Relaxed structures: Fm-3m Al(100) on Pmc21 AlGaN2(010) [wurtzite (10-10)]

12 cells of Al(100) on 6 of AlGaN2(010), with [01-3] along [100]; the film is strained by +4.8% and −3.6% in the plane and −0.2% along its normal. The learned potential PET-MAD placed the film on the substrate, for up to three pairs of terminations. DFT then relaxed up to 6 Å on each side of the interface, with the rest of the substrate held and the rest of the film rigid, and the same atoms of each slab alone.

The interface (Al120Ga48N96), relaxed in r2SCAN+rVV10:
264
Lattice="6.2829 0 0 0 15.2632 0 0 0 46.08" pbc="T T F"
N 0 1.965 6.941
N 3.142 1.965 6.941
N 0 7.053 6.941
N 3.142 7.053 6.941
N 0 12.14 6.941
N 3.142 12.14 6.941
Ga 0 0.17 7.155
Ga 3.141 0.17 7.155
Ga 0 5.258 7.155
Ga 3.141 5.258 7.155
Ga 0 10.345 7.155
Ga 3.141 10.345 7.155
Al 1.572 2.531 7.704
Al 4.713 2.531 7.704
Al 1.572 7.619 7.704
Al 4.713 7.619 7.704
Al 1.572 12.707 7.704
Al 4.713 12.707 7.704
N 1.571 4.422 7.81
N 4.713 4.422 7.81
N 1.571 9.51 7.81
N 4.713 9.51 7.81
N 1.571 14.598 7.81
N 4.713 14.598 7.81
N 1.57 1.895 9.545
N 4.712 1.895 9.545
N 1.57 6.983 9.545
N 4.712 6.983 9.545
N 1.57 12.07 9.545
N 4.712 12.07 9.545
Al 1.571 0.012 9.629
Al 4.712 0.012 9.629
Al 1.571 5.1 9.629
Al 4.712 5.1 9.629
Al 1.571 10.187 9.629
Al 4.712 10.187 9.629
Ga -0.001 2.53 10.473
Ga 3.141 2.53 10.473
N 0 4.499 10.454
N 3.141 4.499 10.454
Ga -0.001 7.618 10.473
Ga 3.141 7.618 10.473
N 0 9.587 10.454
N 3.141 9.587 10.454
Ga -0.001 12.706 10.473
Ga 3.141 12.706 10.473
N 0 14.674 10.454
N 3.141 14.674 10.454
Ga 0 0.002 12.312
Ga 3.142 0.002 12.312
N 0 1.963 12.341
N 3.142 1.963 12.341
Ga 0 5.09 12.312
Ga 3.142 5.09 12.312
N 0 7.051 12.341
N 3.142 7.051 12.341
Ga 0 10.178 12.312
Ga 3.142 10.178 12.312
N 0 12.139 12.341
N 3.142 12.139 12.341
Al 1.571 2.544 13.213
Al 4.712 2.544 13.213
Al 1.571 7.632 13.213
Al 4.712 7.632 13.213
Al 1.571 12.72 13.213
Al 4.712 12.72 13.213
N 1.571 4.433 13.251
N 4.712 4.433 13.251
N 1.571 9.52 13.251
N 4.712 9.52 13.251
N 1.571 14.608 13.251
N 4.712 14.608 13.251
Al 1.571 0 15.016
Al 4.712 0 15.016
N 1.571 1.889 14.979
N 4.712 1.889 14.979
Al 1.571 5.088 15.016
Al 4.712 5.088 15.016
N 1.571 6.976 14.979
N 4.712 6.976 14.979
Al 1.571 10.176 15.016
Al 4.712 10.176 15.016
N 1.571 12.064 14.979
N 4.712 12.064 14.979
Ga 0 2.546 15.917
Ga 3.142 2.546 15.917
N 0 4.507 15.888
N 3.142 4.507 15.888
Ga 0 7.634 15.917
Ga 3.142 7.634 15.917
N 0 9.595 15.888
N 3.142 9.595 15.888
Ga 0 12.722 15.917
Ga 3.142 12.722 15.917
N 0 14.683 15.888
N 3.142 14.683 15.888
Ga 0 0.002 17.747
Ga 3.142 0.002 17.747
Ga 0 5.09 17.747
Ga 3.142 5.09 17.747
Ga 0 10.178 17.747
Ga 3.142 10.178 17.747
N 0 1.963 17.777
N 3.142 1.963 17.777
N 0 7.051 17.777
N 3.142 7.051 17.777
N 0 12.139 17.777
N 3.142 12.139 17.777
Al 1.571 2.544 18.649
Al 4.712 2.544 18.649
Al 1.571 7.632 18.649
Al 4.712 7.632 18.649
Al 1.571 12.72 18.649
Al 4.712 12.72 18.649
N 1.571 4.433 18.686
N 4.712 4.433 18.686
N 1.571 9.52 18.686
N 4.712 9.52 18.686
N 1.571 14.608 18.686
N 4.712 14.608 18.686
N 1.571 1.889 20.414
N 4.712 1.889 20.414
N 1.571 6.976 20.414
N 4.712 6.976 20.414
N 1.571 12.064 20.414
N 4.712 12.064 20.414
Al 1.571 0 20.451
Al 4.712 0 20.451
Al 1.571 5.088 20.451
Al 4.712 5.088 20.451
Al 1.571 10.176 20.451
Al 4.712 10.176 20.451
N 0 4.507 21.323
N 3.142 4.507 21.323
N 0 9.595 21.323
N 3.142 9.595 21.323
N 0 14.683 21.323
N 3.142 14.683 21.323
Ga 0 2.546 21.352
Ga 3.142 2.546 21.352
Ga 0 7.634 21.352
Ga 3.142 7.634 21.352
Ga 0 12.722 21.352
Ga 3.142 12.722 21.352
Ga 0.007 0.003 23.178
Ga 3.155 0.007 23.169
N 0 1.962 23.206
N 3.141 1.966 23.203
Ga 0.002 5.093 23.181
Ga 3.14 5.093 23.185
N 0.001 7.05 23.202
N 3.142 7.052 23.208
Ga 3.135 10.179 23.184
Ga 6.271 10.184 23.179
N 0.001 12.141 23.208
N 3.145 12.136 23.208
Al 4.711 2.549 24.074
Al 1.569 2.553 24.073
N 1.569 4.439 24.126
N 4.715 4.435 24.114
Al 1.568 7.637 24.074
Al 4.716 7.641 24.07
N 1.554 9.525 24.109
N 4.705 9.528 24.122
Al 1.576 12.722 24.081
Al 4.714 12.724 24.085
N 1.59 14.611 24.09
N 4.718 14.615 24.108
Al 1.616 0.002 25.844
N 1.576 1.893 25.832
N 4.694 1.894 25.837
N 1.566 6.955 25.832
N 4.738 6.954 25.823
N 1.574 12.065 25.848
Al 4.727 0.004 25.879
Al 1.561 5.068 25.912
Al 4.728 5.067 25.887
Al 1.539 10.178 25.879
Al 4.683 10.174 25.905
N 4.72 12.063 25.852
N 3.099 9.548 26.716
N 0.039 14.705 26.683
Ga 3.139 2.546 26.823
Ga 6.281 2.476 26.832
N 3.152 4.53 26.773
N 6.279 4.466 26.794
Ga 0 7.603 26.812
Ga 3.156 7.555 26.781
N 6.252 9.591 26.769
Ga 0.006 12.721 26.815
Ga 3.151 12.677 26.834
N 3.171 14.668 26.753
Al 0.339 15.202 28.476
Al 3.246 4.986 28.621
Al 2.802 9.499 28.577
Al 3.082 15.004 28.618
Al 6.109 4.614 28.684
Al 0.02 9.756 28.667
Al 4.957 1.847 29.175
Al 2.088 2.304 29.195
Al 1.172 7.04 29.164
Al 4.577 7.47 29.168
Al 3.23 12.061 29.308
Al 0.132 12.566 29.34
Al 1.635 4.696 30.845
Al 4.185 3.56 31.001
Al 3.91 9.796 30.987
Al 5.767 14.875 31.012
Al 5.423 5.942 31.129
Al 1.244 10.971 31.062
Al 2.156 13.693 31.066
Al 3.207 0.924 31.2
Al 0.474 2.188 31.24
Al 2.813 7.242 31.223
Al 0.141 8.508 31.178
Al 4.805 12.349 31.363
Al 1.339 0.28 33.072
Al 2.438 2.843 33.087
Al 6.112 4.083 33.09
Al 3.489 5.351 33.081
Al 0.908 6.598 33.12
Al 4.603 7.883 33.144
Al 2.005 9.157 33.067
Al 5.624 10.443 33.112
Al 2.933 11.708 33.137
Al 0.424 12.98 33.128
Al 4.012 14.26 33.119
Al 5.006 1.564 33.153
Al 3.241 0.904 35.12
Al 0.623 2.175 35.12
Al 4.288 3.447 35.12
Al 1.67 4.719 35.12
Al 5.335 5.991 35.12
Al 2.717 7.263 35.12
Al 0.099 8.535 35.12
Al 3.764 9.807 35.12
Al 1.147 11.079 35.12
Al 4.811 12.351 35.12
Al 2.194 13.623 35.12
Al 5.859 14.895 35.12
Al 1.41 0.269 37.125
Al 5.075 1.541 37.125
Al 2.457 2.813 37.125
Al 6.122 4.085 37.125
Al 3.504 5.356 37.125
Al 0.886 6.628 37.125
Al 4.551 7.9 37.125
Al 1.933 9.172 37.125
Al 5.598 10.444 37.125
Al 2.981 11.716 37.125
Al 0.363 12.988 37.125
Al 4.028 14.26 37.125
Al 3.243 0.905 39.153
Al 0.625 2.177 39.153
Al 4.29 3.449 39.153
Al 1.672 4.721 39.153
Al 5.337 5.993 39.153
Al 2.719 7.265 39.153
Al 0.101 8.537 39.153
Al 3.766 9.808 39.153
Al 1.149 11.08 39.153
Al 4.814 12.352 39.153
Al 2.196 13.624 39.153
Al 5.861 14.896 39.153

The strained slab of Fm-3m Al(100) alone (Al72), relaxed in r2SCAN+rVV10:
72
Lattice="6.2829 0 0 0 15.2632 0 0 0 24" pbc="T T F"
Al 1.421 0.298 6.962
Al 5.086 1.571 6.962
Al 2.469 2.842 6.962
Al 6.134 4.114 6.962
Al 3.515 5.387 6.961
Al 0.898 6.659 6.962
Al 4.562 7.931 6.962
Al 1.945 9.203 6.962
Al 5.61 10.474 6.962
Al 2.993 11.746 6.962
Al 0.374 13.018 6.962
Al 4.039 14.29 6.962
Al 3.252 0.935 8.988
Al 0.634 2.207 8.988
Al 4.299 3.479 8.988
Al 1.681 4.75 8.988
Al 5.346 6.023 8.987
Al 2.728 7.295 8.988
Al 0.111 8.567 8.987
Al 3.776 9.839 8.988
Al 1.158 11.111 8.988
Al 4.823 12.383 8.988
Al 2.205 13.654 8.988
Al 5.87 14.927 8.988
Al 1.419 0.297 10.991
Al 5.084 1.569 10.991
Al 2.466 2.841 10.991
Al 6.131 4.113 10.991
Al 3.514 5.385 10.991
Al 0.895 6.657 10.992
Al 4.561 7.929 10.991
Al 1.943 9.201 10.991
Al 5.608 10.473 10.991
Al 2.99 11.745 10.992
Al 0.372 13.016 10.991
Al 4.037 14.288 10.991
Al 3.252 0.933 13.005
Al 0.634 2.205 13.005
Al 4.299 3.477 13.005
Al 1.681 4.749 13.005
Al 5.346 6.021 13.005
Al 2.728 7.293 13.005
Al 0.111 8.565 13.005
Al 3.776 9.837 13.005
Al 1.158 11.109 13.005
Al 4.823 12.381 13.005
Al 2.205 13.652 13.005
Al 5.87 14.925 13.005
Al 1.421 0.298 15.01
Al 5.086 1.57 15.01
Al 2.468 2.842 15.01
Al 6.133 4.114 15.01
Al 3.515 5.386 15.01
Al 0.897 6.658 15.01
Al 4.562 7.93 15.01
Al 1.945 9.202 15.01
Al 5.61 10.474 15.01
Al 2.992 11.746 15.01
Al 0.374 13.018 15.01
Al 4.039 14.29 15.01
Al 3.254 0.934 17.039
Al 0.636 2.206 17.039
Al 4.301 3.478 17.039
Al 1.683 4.75 17.039
Al 5.348 6.022 17.039
Al 2.73 7.294 17.039
Al 0.113 8.566 17.039
Al 3.778 9.838 17.039
Al 1.16 11.11 17.039
Al 4.825 12.382 17.039
Al 2.207 13.654 17.039
Al 5.872 14.926 17.039
